Relaxed structures from a DFT study of the gas-phase abstraction Ir(MeCp)(cod) + CH3 → Ir(cyclo[CH2CH2CHCHCH2CHCHCH])(MeCp) + CH4; cod: 1,5-cyclooctadiene

They can include metastable forms and fragments. Learned potentials proposed many of the starting structures.

A free molecule (14 C, 18 H and 1 Ir atoms, doublet), relaxed in ωB97X-D3(BJ):
33
pbc="F F F"
Ir -0.078 0.09 -0.548
C -1.514 3.066 0.002
H -2.271 2.602 0.651
H -1.977 3.937 -0.49
H -0.695 3.429 0.64
C -1.004 2.086 -1.014
C -1.787 1.073 -1.675
H -2.838 0.864 -1.473
C -0.967 0.393 -2.613
H -1.275 -0.42 -3.269
C 0.352 0.956 -2.515
H 1.211 0.669 -3.121
C 0.314 2.038 -1.564
H 1.137 2.704 -1.309
C -1.208 -0.819 1.05
H -2.24 -0.45 1.111
C -1.067 -2.256 0.953
H -1.964 -2.883 0.979
C 0.227 -2.812 0.432
H 0.94 -3.072 1.238
H 0.034 -3.756 -0.101
C 0.858 -1.802 -0.537
H 0.976 -2.183 -1.558
C 1.786 -0.78 -0.135
H 2.533 -0.495 -0.887
C 2.253 -0.568 1.296
H 2.962 -1.36 1.603
H 2.816 0.379 1.318
C 1.063 -0.47 2.258
H 0.826 -1.451 2.698
H 1.316 0.187 3.105
C -0.174 0.075 1.541
H -0.543 1.03 1.934

The reactants' complex (15 C, 22 H and 1 Ir atoms, doublet), relaxed in ωB97X-D3(BJ):
38
pbc="F F F"
Ir 0.552 -0.031 0.367
C 0.587 -3.179 1.539
H 1.26 -3.54 0.748
H -0.449 -3.35 1.211
H 0.761 -3.789 2.441
C 0.827 -1.726 1.828
C -0.132 -0.815 2.394
H -1.169 -1.056 2.625
C 0.493 0.445 2.579
H 0.028 1.34 2.989
C 1.847 0.333 2.102
H 2.598 1.122 2.128
C 2.067 -1.025 1.686
H 3.004 -1.449 1.329
C 1.496 1.082 -1.142
H 2.525 1.333 -0.858
C 0.46 1.866 -0.518
H 0.798 2.648 0.174
C -0.871 2.176 -1.186
H -0.737 2.907 -2.006
H -1.51 2.669 -0.436
C -1.569 0.9 -1.679
H -1.373 0.728 -2.75
H -2.661 1.015 -1.593
C -1.126 -0.325 -0.874
H -1.937 -0.827 -0.332
C -0.035 -1.168 -1.29
H -0.127 -2.232 -1.036
C 0.806 -0.912 -2.531
H 1.653 -1.616 -2.5
H 0.237 -1.15 -3.45
C 1.348 0.523 -2.559
H 0.692 1.182 -3.15
H 2.325 0.546 -3.065
C -3.165 1.337 1.707
H -4.005 1.121 1.042
H -2.146 1.103 1.391
H -3.353 1.811 2.673
